Relaxed surfaces of SiCo3 (Fm-3m)

Miller indices refer to the conventional cell with roughly a = 5.5 Å. A slab's termination, or an adsorbate's site, needn't be the most stable one. Unless it was free, the lattice is the bulk crystal's, which may come from another functional.

A (110) slab (18 Co and 6 Si atoms, net moment 27.3 μB), relaxed in r2SCAN:
24
Lattice="3.9195 0 0 0 5.543 0 0 0 23.8187" pbc="T T F"
Si 0 0 6.981
Co 0 2.771 7.02
Co 1.96 1.4 7.054
Co 1.96 4.143 7.054
Co 1.96 0 8.92
Co 0 1.367 8.991
Si 1.96 2.771 8.967
Co 0 4.176 8.991
Co 1.96 1.377 10.915
Co 0 2.771 10.935
Co 1.96 4.166 10.915
Si 0 0 10.961
Co 1.96 0 12.884
Co 0 1.394 12.903
Si 1.96 2.771 12.858
Co 0 4.149 12.903
Co 1.96 1.404 14.827
Co 1.96 4.139 14.827
Si 0 0 14.852
Co 0 2.771 14.899
Co 1.96 0 16.799
Co 0 1.371 16.765
Si 1.96 2.771 16.838
Co 0 4.172 16.765

A (331) slab (48 Co and 16 Si atoms, net moment 73.5 μB), relaxed in r2SCAN:
64
Lattice="7.8389 0 0 1.9597 8.5423 0 0 0 24.1931" pbc="T T F"
Si 1.956 8.394 7.181
Co 3.949 7.126 7.435
Co 7.805 7.121 7.424
Co 1.962 5.837 7.691
Co 5.874 5.748 7.769
Co 3.912 4.487 8.026
Co 7.844 4.496 8.026
Si 1.948 3.144 8.315
Si 5.886 3.145 8.253
Co 3.912 1.783 8.617
Co 7.839 1.782 8.576
Co 1.96 0.527 8.724
Co 5.873 0.528 8.698
Co 5.88 7.679 9.153
Co 1.96 7.638 9.353
Si 3.92 6.305 9.59
Si 7.844 6.298 9.573
Co 1.965 4.943 9.905
Co 5.873 4.905 9.942
Co 3.909 3.564 10.164
Co 7.846 3.571 10.165
Co 1.952 2.234 10.547
Co 5.883 2.252 10.486
Si 3.926 0.88 10.814
Si 7.83 0.901 10.842
Co 3.912 8.124 11.126
Co 7.839 8.112 11.113
Co 5.866 6.79 11.395
Co 1.949 6.736 11.522
Co 3.93 5.397 11.783
Co 7.822 5.39 11.776
Si 5.88 4.025 12.11
Si 1.959 4.068 12.083
Co 3.909 2.696 12.41
Co 7.856 2.703 12.417
Co 5.89 1.357 12.671
Co 1.973 1.303 12.798
Co 1.96 8.523 13.08
Co 5.886 8.511 13.067
Si 3.913 7.213 13.379
Si 7.847 7.192 13.351
Co 5.887 5.859 13.646
Co 1.956 5.841 13.707
Co 3.93 4.529 14.029
Co 7.832 4.522 14.028
Co 5.874 3.15 14.288
Co 1.966 3.188 14.252
Si 3.919 1.788 14.603
Si 7.833 1.795 14.62
Co 5.879 0.455 14.84
Co 1.959 0.413 15.041
Co 1.966 7.564 15.495
Co 5.879 7.566 15.469
Co 3.927 6.309 15.576
Co 7.838 6.311 15.617
Si 1.953 4.948 15.94
Si 5.891 4.948 15.878
Co 3.927 3.606 16.167
Co 7.834 3.596 16.167
Co 1.965 2.345 16.424
Co 5.877 2.256 16.502
Co 3.89 0.967 16.759
Co 7.873 0.971 16.769
Si 7.842 8.241 17.012

A (111) slab (24 Co and 8 Si atoms, net moment 35.7 μB), relaxed in r2SCAN with the first 10 atoms held:
32
Lattice="3.9195 0 0 0 6.7887 0 0 0 26.8209" pbc="T T F"
Co 0 0 11.81
Co 1.96 3.394 11.81
Co 0 2.263 12.61
Co 1.96 5.657 12.61
Si 1.96 1.131 13.41
Si 0 4.526 13.41
Co 0 0 14.211
Co 1.96 3.394 14.211
Co 0 2.263 15.011
Co 1.96 5.657 15.011
Si 0 6.729 7.238
Co 0 2.269 7.904
Co 1.96 5.657 7.923
Co 1.96 1.137 8.418
Co 0 4.51 8.497
Co 1.96 3.395 9.377
Co 0 0.003 9.519
Si 0 2.275 10.208
Si 1.96 5.644 10.225
Co 1.96 1.125 10.998
Co 0 4.526 11.018
Co 1.96 1.132 15.803
Co 0 4.532 15.823
Si 0 0.013 16.596
Si 1.96 3.383 16.613
Co 1.96 5.654 17.302
Co 0 2.263 17.444
Co 1.96 1.147 18.324
Co 0 4.521 18.403
Co 0 0 18.897
Co 1.96 3.388 18.917
Si 1.96 5.717 19.583

A (311) slab (42 Co and 14 Si atoms, net moment 63.4 μB), relaxed in r2SCAN:
56
Lattice="6.7887 0 0 2.2629 7.5052 0 0 0 25.7189" pbc="T T F"
Co 2.397 3.367 7.193
Co 5.678 0.327 7.548
Co 6.89 4.07 7.498
Si 3.415 1.021 7.914
Si 4.551 4.757 7.929
Co 1.128 1.704 8.273
Co 2.259 5.454 8.274
Co 5.629 2.417 8.499
Co 6.717 6.144 8.495
Co 4.533 6.819 9.088
Co 3.45 3.05 9.204
Si 1.147 3.747 9.528
Si 2.281 7.498 9.528
Co 4.531 0.689 9.963
Co 5.667 4.425 9.986
Co 2.239 1.344 10.327
Co 3.389 5.142 10.328
Co 6.778 2.055 10.756
Co 7.904 5.799 10.752
Si 4.539 2.716 11.235
Si 5.671 6.486 11.153
Co 2.266 3.413 11.61
Co 3.387 7.163 11.611
Co 5.649 0.343 12.027
Co 6.796 4.094 12.03
Co 3.368 1.018 12.441
Co 4.526 4.789 12.447
Si 1.131 1.706 12.859
Si 2.263 5.458 12.859
Co 5.683 2.394 13.278
Co 6.788 6.128 13.272
Co 3.403 3.069 13.692
Co 4.519 6.823 13.689
Co 1.139 3.754 14.107
Co 9.048 7.504 14.109
Si 4.512 0.696 14.484
Si 5.644 4.431 14.566
Co 2.274 1.357 14.963
Co 3.411 5.118 14.967
Co 6.813 2.067 15.392
Co 7.925 5.774 15.391
Co 5.648 6.491 15.733
Co 4.521 2.723 15.756
Si 2.244 3.418 16.191
Si 3.378 7.17 16.191
Co 5.602 0.362 16.514
Co 6.781 4.097 16.631
Co 3.423 0.995 17.219
Co 4.597 4.772 17.223
Co 1.135 1.708 17.445
Co 2.267 5.462 17.445
Si 5.637 2.391 17.805
Si 6.763 6.16 17.79
Co 3.374 3.084 18.171
Co 4.424 6.847 18.221
Co 6.655 0.045 18.526
